Relaxed surfaces of AgGaSeTe (Cc)

Miller indices refer to the conventional cell with roughly a = 8.7 Å, b = 8.7 Å, c = 7.2 Å, beta = 127.3°. A slab's termination, or an adsorbate's site, needn't be the most stable one. Unless it was free, the lattice is the bulk crystal's, which may come from another functional.

A (010) slab (6 Ag, 6 Ga, 6 Se and 6 Te atoms), relaxed in r2SCAN+rVV10:
24
Lattice="7.1102 0 0 1.9795 7.0332 0 0 0 25.4661" pbc="T T F"
Te 1.085 1.042 6.657
Se 5.737 4.241 7.48
Ga 7.857 3.185 7.919
Ag 5.088 6.805 7.931
Ag 0.407 0.202 9.185
Se 2.239 4.439 9.301
Ga 4.516 3.561 9.44
Te 4.813 0.963 9.687
Ag 1.102 3.397 11.462
Te 5.657 4.453 11.634
Se 1.303 0.757 11.66
Ga 3.628 0.037 11.826
Ga 0.073 0.037 13.64
Se 4.858 0.757 13.806
Te 2.102 4.453 13.832
Ag 4.657 3.397 14.004
Te 1.258 0.963 15.779
Ga 8.071 3.561 16.026
Se 5.794 4.439 16.165
Ag 3.962 0.202 16.281
Ga 4.302 3.185 17.547
Ag 8.643 6.805 17.535
Se 2.182 4.241 17.986
Te 4.64 1.042 18.809

A (010) slab (6 Ag, 6 Ga, 6 Se and 6 Te atoms), relaxed in r2SCAN+rVV10:
24
Lattice="7.1102 0 0 1.9795 7.0332 0 0 0 25.545" pbc="T T F"
Se 2.267 4.388 6.802
Te 4.534 0.903 7.323
Ga 4.039 3.401 7.878
Ag 8.938 6.628 7.993
Ag 1.365 3.601 9.106
Te 5.78 4.426 9.475
Ga 3.576 0.017 9.572
Se 1.298 0.906 9.723
Se 4.817 0.796 11.534
Ga 0.034 0.101 11.648
Te 2.118 4.506 11.685
Ag 4.669 3.427 11.823
Ag 5.659 6.943 13.722
Te 1.128 0.989 13.86
Ga 1.023 3.617 13.897
Se 5.807 4.313 14.011
Se 2.288 4.423 15.822
Ga 4.565 3.534 15.973
Te 4.79 0.909 16.07
Ag 0.376 0.084 16.439
Ag 7.948 3.112 17.552
Ga 5.029 6.917 17.666
Te 5.524 4.42 18.222
Se 1.277 0.872 18.743

A (110) slab (6 Ag, 6 Ga, 6 Se and 6 Te atoms), relaxed in r2SCAN+rVV10 with the first 10 atoms held:
24
Lattice="6.1557 0 0 2.9632 6.4634 0 0 0 29.9873" pbc="T T F"
Ag 3.899 3.309 11.846
Te 2.221 1.267 12.671
Ga 6.772 5.766 13.331
Se 5.422 3.84 13.932
Ga 6.71 1.883 14.592
Se 8.256 6.451 15.134
Ag 3.711 4.485 15.833
Te 2.041 2.438 16.665
Ag 3.899 0.488 17.317
Te 5.184 4.908 18.142
Te 2.251 4.065 7.228
Se 2.436 0.113 8.247
Ga 3.439 2.243 8.525
Ga 6.724 4.724 9.086
Se 5.405 2.722 9.756
Ag 0.91 0.68 10.294
Te 8.186 5.259 11.193
Ga 6.781 2.958 18.806
Se 5.448 0.999 19.393
Ga 3.621 5.56 20.16
Se 2.234 3.533 20.551
Ag 3.418 1.105 20.992
Ag 6.61 4.768 21.779
Te 4.546 6.203 22.481

A (11-1) slab (6 Ag, 6 Ga, 6 Se and 6 Te atoms), relaxed in r2SCAN+rVV10 with the first 10 atoms held:
24
Lattice="6.1557 0 0 2.9628 6.5719 0 0 0 29.615" pbc="T T F"
Ag 3.941 0.749 11.654
Te 5.414 2.906 12.58
Ga 3.747 4.847 13.132
Te 2.271 0.308 13.819
Ga 7.002 2.367 14.582
Se 2.33 4.247 15.01
Ag 7.091 6.341 15.803
Se 5.651 1.8 16.518
Ag 3.941 3.739 17.035
Te 5.413 5.896 17.961
Te 8.291 6.461 7.281
Te 5.316 3.995 8.177
Ga 4.143 1.739 8.532
Ga 3.832 5.914 9.158
Se 2.182 1.356 9.772
Ag 6.918 3.572 10.362
Se 2.493 5.396 11.133
Ga 0.783 1.257 18.52
Te 2.256 3.313 19.219
Ga 6.912 5.341 20.044
Se 5.406 0.749 20.356
Ag 4.395 3.216 20.898
Ag 4.039 6.082 21.497
Se 6.023 4.772 22.161

A (20-1) slab (6 Ag, 6 Ga, 6 Se and 6 Te atoms), relaxed in r2SCAN+rVV10 with the first 8 atoms held:
24
Lattice="7.2089 0 0 -1.9528 6.9393 0 0 0 25.5092" pbc="T T F"
Ag 1.198 6.034 11.551
Se 3.675 6.937 11.573
Ga 5.67 2.425 11.752
Te 0.926 3.286 11.782
Se 4.541 3.221 13.749
Ag 4.74 5.849 13.727
Ga 2.216 2.522 13.928
Te 0.103 6.856 13.958
Se 0.994 3.663 6.848
Te 3.608 6.726 7.346
Ag 6.236 2.421 7.909
Ga 1.307 5.649 7.972
Ag 1.794 2.772 9.161
Se 1.859 0.003 9.41
Ga 4.812 6.102 9.578
Te 4.499 3.498 9.689
Se 1.071 3.398 15.88
Ga 1.264 5.817 16.081
Te 3.672 6.838 16.089
Ag 5.579 2.797 16.208
Ag 2.716 2.208 17.537
Ga 5.24 5.483 17.625
Se 0.131 6.555 18.063
Te 4.84 3.315 18.806

A (221) slab (10 Ag, 10 Ga, 10 Se and 10 Te atoms), relaxed in r2SCAN+rVV10 with the first 8 atoms held:
40
Lattice="6.1557 0 0 -0.229 16.6719 0 0 0 23.0975" pbc="T T F"
Se 2.101 11.927 11.442
Ag 3.9 5.578 11.547
Ag 3.712 9.84 11.457
Ga 3.81 1.305 11.634
Te 2.042 7.634 11.572
Ga 3.518 13.895 11.552
Se 2.23 15.96 11.57
Te 2.222 3.377 11.656
Se 1.909 16.502 6.889
Se 2.485 3.693 7.128
Te 1.778 11.985 7.09
Te 2.115 7.655 7.328
Ag 2.978 14.327 7.817
Ga 3.273 1.545 7.865
Ag 3.361 10.037 8.035
Ga 3.423 5.613 8.13
Ag 0.882 3.551 9.243
Ag 0.932 15.979 9.264
Te 5.272 1.412 9.448
Se 5.409 5.69 9.39
Ga 0.546 7.805 9.424
Ga 0.678 11.902 9.375
Se 5.453 9.842 9.498
Te 5.155 13.944 9.493
Se 5.293 1.328 13.571
Se 5.418 5.373 13.674
Ga 0.582 7.358 13.738
Te 5.3 9.589 13.717
Ag 0.805 11.863 13.747
Te 5.032 13.875 13.698
Ga 0.611 3.289 13.806
Ag 0.833 16.092 13.846
Ag 3.273 5.266 15.106
Ga 3.165 9.549 15.082
Ag 3.218 1.053 15.184
Ga 3.061 13.614 15.316
Se 2.036 7.567 15.664
Se 2.185 11.486 16.005
Te 1.789 3.235 16.05
Te 1.847 15.516 16.354

A (22-3) slab (10 Ag, 10 Ga, 10 Se and 10 Te atoms), relaxed in r2SCAN+rVV10 with the first 8 atoms held:
40
Lattice="6.1557 0 0 -0.2306 17.0078 0 0 0 22.9147" pbc="T T F"
Se 2.33 2.845 11.358
Ag 0.936 5.083 11.448
Ag 0.748 9.238 11.36
Ga 0.846 0.926 11.547
Se 2.459 7.235 11.484
Ga 0.554 13.593 11.466
Te 2.041 15.739 11.474
Te 2.221 11.577 11.557
Se 2.181 15.258 6.825
Te 1.976 11.295 7.033
Se 2.684 2.712 7.205
Te 2.328 7.247 7.352
Ag 1.531 0.476 7.808
Ag 1.323 4.736 7.871
Ga 1.073 13.57 7.888
Ga 0.949 9.237 8.175
Ag 3.421 15.673 9.083
Ag 3.695 11.598 9.211
Ga 3.718 2.779 9.288
Te 5.448 0.796 9.431
Te 5.246 4.967 9.38
Se 5.122 9.264 9.414
Se 5.404 13.619 9.401
Ga 3.853 7.134 9.477
Te 5.256 5.174 13.533
Ga 3.821 7.417 13.506
Se 5.303 13.649 13.452
Se 5.633 0.865 13.56
Ag 3.735 2.76 13.608
Te 5.29 9.527 13.606
Ga 3.787 11.738 13.719
Ag 3.535 15.666 13.818
Ga 1.203 5.322 14.915
Ag 1.291 13.871 15.005
Ga 1.265 0.98 15.116
Ag 1.414 9.688 15.097
Se 2.414 7.262 15.468
Se 2.672 11.792 15.759
Te 2.263 3.226 15.949
Te 2.265 16.127 16.218

A (010) slab (4 Ag, 4 Ga, 4 Se and 4 Te atoms), relaxed in RPBE with the first 8 atoms held:
16
Lattice="7.3576 0 0 2.1012 7.2508 0 0 0 21.3083" pbc="T T F"
Ga 4.698 3.666 9.445
Se 2.311 4.42 9.398
Te 4.81 0.979 9.629
Ag 2.18 7.147 9.617
Ag 1.129 3.522 11.691
Te 5.86 4.605 11.679
Ga 3.647 0.041 11.863
Se 1.261 0.795 11.91
Te 0.835 0.876 6.932
Se 5.945 4.333 7.425
Ag 5.248 6.951 7.789
Ga 8.084 3.211 7.957
Ga 9.135 6.836 13.352
Ag 4.197 3.325 13.52
Se 4.895 0.708 13.883
Te 1.886 4.502 14.376

A (010) slab with H added as an adsorbate (4 Ag, 4 Ga, 1 H, 4 Se and 4 Te atoms, net moment 1 μB), relaxed in RPBE with the first 8 atoms held:
17
Lattice="7.3576 0 0 2.1012 7.2508 0 0 0 21.3083" pbc="T T F"
Te 0.835 0.876 5.682
Se 5.945 4.333 6.175
Ag 5.248 6.951 6.539
Ga 8.084 3.211 6.707
Se 2.311 4.42 8.148
Ga 4.698 3.666 8.195
Te 4.81 0.979 8.379
Ag 2.18 7.147 8.367
Te 5.827 4.667 10.444
Se 1.258 0.917 10.591
Ag 1.194 3.721 10.628
Ga 3.633 0.172 10.662
Ag 4.41 3.227 12.367
Ga 7.403 0.2 12.666
Se 4.888 0.691 12.704
Te 2.241 4.794 12.956
H 0.553 0.998 13.921

A (010) slab with H added as an adsorbate (4 Ag, 4 Ga, 1 H, 4 Se and 4 Te atoms), relaxed in RPBE with the first 8 atoms held:
17
Lattice="7.3576 0 0 2.1012 7.2508 0 0 0 21.3083" pbc="T T F"
Te 0.835 0.876 5.682
Se 5.945 4.333 6.175
Ag 5.248 6.951 6.539
Ga 8.084 3.211 6.707
Se 2.311 4.42 8.148
Ga 4.698 3.666 8.195
Te 4.81 0.979 8.379
Ag 2.18 7.147 8.367
Te 5.768 4.646 10.461
H 8.546 5.993 10.455
Ga 3.594 0.136 10.646
Se 1.281 1.054 10.659
Ag 1.209 3.869 10.906
Ga 9.093 6.784 11.808
Ag 4.269 3.215 12.36
Se 4.905 0.649 12.655
Te 2.286 4.774 13.424

A (010) slab with H added as an adsorbate (4 Ag, 4 Ga, 1 H, 4 Se and 4 Te atoms, net moment 0.9 μB), relaxed in RPBE with the first 8 atoms held:
17
Lattice="7.3576 0 0 2.1012 7.2508 0 0 0 21.3083" pbc="T T F"
Te 0.835 0.876 5.682
Se 5.945 4.333 6.175
Ag 5.248 6.951 6.539
Ga 8.084 3.211 6.707
Se 2.311 4.42 8.148
Ga 4.698 3.666 8.195
Te 4.81 0.979 8.379
Ag 2.18 7.147 8.367
Te 5.945 4.656 10.381
Ga 3.488 0.107 10.515
Se 1.193 0.897 10.686
Ag 1.397 3.693 10.897
Ga 9.04 6.4 11.749
H 5.271 1.903 12.115
Ag 4.107 4.243 12.274
Se 4.823 0.578 12.634
Te 1.877 4.532 13.662

A (010) slab (4 Ag, 4 Ga, 4 Se and 4 Te atoms), relaxed in RPBE with the first 8 atoms held:
16
Lattice="7.3576 0 0 2.1012 7.2508 0 0 0 21.3083" pbc="T T F"
Te 0.835 0.876 5.682
Se 5.945 4.333 6.175
Ag 5.248 6.951 6.539
Ga 8.084 3.211 6.707
Se 2.311 4.42 8.148
Ga 4.698 3.666 8.195
Te 4.81 0.979 8.379
Ag 2.18 7.147 8.367
Te 5.882 4.612 10.408
Ga 3.619 0.045 10.605
Se 1.248 0.9 10.665
Ag 1.309 3.862 10.73
Ga 9.166 6.931 12.12
Ag 4.237 3.368 12.292
Se 4.878 0.723 12.625
Te 2.047 4.674 13.321
